Relaxed structures: ZrSe3 on MoSi2N4

In the stack, the two sheets are strained by up to about 3% to share a cell.

The stack (Mo11N44Se24Si22Zr8), relaxed in r2SCAN+rVV10:
109
Lattice="7.5887 0 0 0.2754 10.6646 0 0 0 30.5744" pbc="T T F"
N 3.262 0.645 7.017
N 0.528 1.614 7.016
N 5.382 2.584 7.017
N 2.647 3.553 7.017
N 7.502 4.523 7.017
N 4.767 5.492 7.017
N 2.032 6.463 7.017
N 6.886 7.432 7.017
N 4.152 8.401 7.017
N 1.417 9.371 7.018
N 6.272 10.34 7.018
Si 1.624 0.322 7.503
Si 6.478 1.292 7.502
Si 3.744 2.261 7.503
Si 1.009 3.231 7.502
Si 5.863 4.201 7.502
Si 3.128 5.17 7.503
Si 0.394 6.14 7.503
Si 5.248 7.109 7.503
Si 2.514 8.079 7.503
Si 7.367 9.049 7.503
Si 4.633 10.018 7.503
N 1.6 0.324 9.239
N 6.454 1.293 9.239
N 3.72 2.263 9.239
N 0.985 3.232 9.238
N 5.839 4.202 9.238
N 3.104 5.172 9.239
N 0.37 6.142 9.239
N 5.223 7.111 9.239
N 2.489 8.08 9.24
N 7.344 9.05 9.24
N 4.609 10.019 9.239
Mo 7.562 0.001 10.48
Mo 4.828 0.971 10.479
Mo 2.093 1.939 10.479
Mo 6.947 2.909 10.479
Mo 4.212 3.88 10.48
Mo 1.478 4.848 10.479
Mo 6.332 5.818 10.479
Mo 3.596 6.788 10.48
Mo 0.863 7.757 10.48
Mo 5.717 8.726 10.479
Mo 2.983 9.696 10.48
N 1.6 0.323 11.72
N 6.454 1.294 11.721
N 3.72 2.264 11.72
N 0.985 3.231 11.717
N 5.838 4.202 11.719
N 3.104 5.173 11.722
N 0.371 6.141 11.717
N 5.223 7.11 11.718
N 2.489 8.08 11.722
N 7.345 9.051 11.72
N 4.61 10.019 11.718
Si 1.624 0.322 13.457
Si 6.478 1.292 13.458
Si 3.743 2.262 13.456
Si 1.009 3.229 13.452
Si 5.863 4.201 13.455
Si 3.128 5.171 13.459
Si 0.395 6.139 13.452
Si 5.248 7.109 13.453
Si 2.514 8.079 13.459
Si 7.368 9.048 13.454
Si 4.634 10.019 13.453
N 3.263 0.645 13.935
N 0.529 1.613 13.939
N 5.381 2.585 13.943
N 2.646 3.553 13.936
N 7.503 4.521 13.931
N 4.768 5.493 13.942
N 2.031 6.462 13.944
N 6.887 7.431 13.929
N 4.154 8.402 13.936
N 1.417 9.37 13.946
N 6.271 10.34 13.938
Se 3.234 2.4 17.326
Se 7.027 2.405 17.328
Se 3.251 4.742 17.346
Se 3.367 7.73 17.337
Se 7.169 7.734 17.346
Se 3.397 10.072 17.346
Se 7.042 4.75 17.365
Se 7.195 10.079 17.359
Zr 1.346 3.563 18.962
Zr 5.141 3.564 18.963
Zr 1.486 8.897 18.967
Zr 5.28 8.898 18.964
Se 1.277 0.898 19.961
Se 5.072 0.898 19.961
Se 1.415 6.229 19.962
Se 5.209 6.23 19.962
Se 3.244 3.56 20.944
Se 7.038 3.559 20.945
Se 3.383 8.892 20.946
Se 7.176 8.893 20.947
Zr 3.175 0.894 21.944
Zr 6.969 0.894 21.944
Zr 3.312 6.226 21.944
Zr 7.107 6.226 21.944
Se 1.289 2.054 23.579
Se 5.083 2.054 23.578
Se 1.404 5.045 23.552
Se 5.198 5.045 23.552
Se 1.426 7.386 23.579
Se 5.221 7.386 23.579
Se 1.542 10.377 23.552
Se 5.336 10.377 23.552
